Computed properties of Mo3WCr2Pd2N2 (Fmmm)

This crystal was derived from Mo2CrPtN (P4/mmm; itself a constructed crystal) by replacing Pt by Pd, then replacing 25% of the Mo by W in an ordered pattern.

Method
Structure relaxed by r2SCAN in the program VASP. Relaxed separately: PBEsol (VASP) and the machine-learned potential MACE-MPA-0.

Computing times, on virtual CPUs of a shared Intel Xeon server
Method | k-points | One run
r2SCAN (VASP) | 8×8×8 | 5 min on 16 CPUs
PBEsol (VASP) | 8×8×8 | 2.5 min on 16 CPUs
OFR2 (VASP) | 8×8×8 | 5.6 min on 8 CPUs
MACE-MPA-0 | n/a | under 1 s on 1 CPU
One run is the wall time to compute the 10-atom cell from scratch, at fixed geometry with those k-points, plus any analysis of its bands, orbitals and charges, which differs between methods.

r2SCAN tends to overstate a metal's moments. Bulk Mo3WCr2Pd2N2 was computed with parallel spins. At its relaxed geometry under PBEsol, one antiparallel start ends within 15 meV per magnetic atom, so the true order is left open. That test may not hold for r2SCAN, which finds much larger moments.

Structure
The crystal is orthorhombic (Fmmm). Its primitive cell in POSCAR format:
Mo3WCr2Pd2N2
1.0
4.0827 0 3.9799
0 4.0718 3.9799
-4.0827 0 3.9799
N Cr W Mo Pd
2 2 1 3 2
Direct
0.2495 0.001 0.2495
0.7505 0.999 0.7505
0 0 0
0.5 0 0.5
0 0.5 0
0.5 0.5 0.5
0.5 0 0
0 0 0.5
0 0.5 0.5
0.5 0.5 0

Properties
Property | Method and value
Formation energy (eV/atom) | PBEsol gives −0.221, MACE-MPA-0 gives −0.161
Spin moment per atom (μB) | PBEsol gives 0.06
Volume per atom (Å³) | PBEsol gives 12.59, MACE-MPA-0 gives 13.19
Bulk modulus (GPa) | MACE-MPA-0 gives 255

OFR2 in the program VASP disagrees on the spin moment per atom, giving 0.24 μB.

Stability
At 0 K, MACE-MPA-0 finds no imaginary vibration in a supercell of 80 atoms. Its r2SCAN energy of mixing from Mo2CrPdN and W2CrPdN in the P4/mmm structure is −17 meV/atom.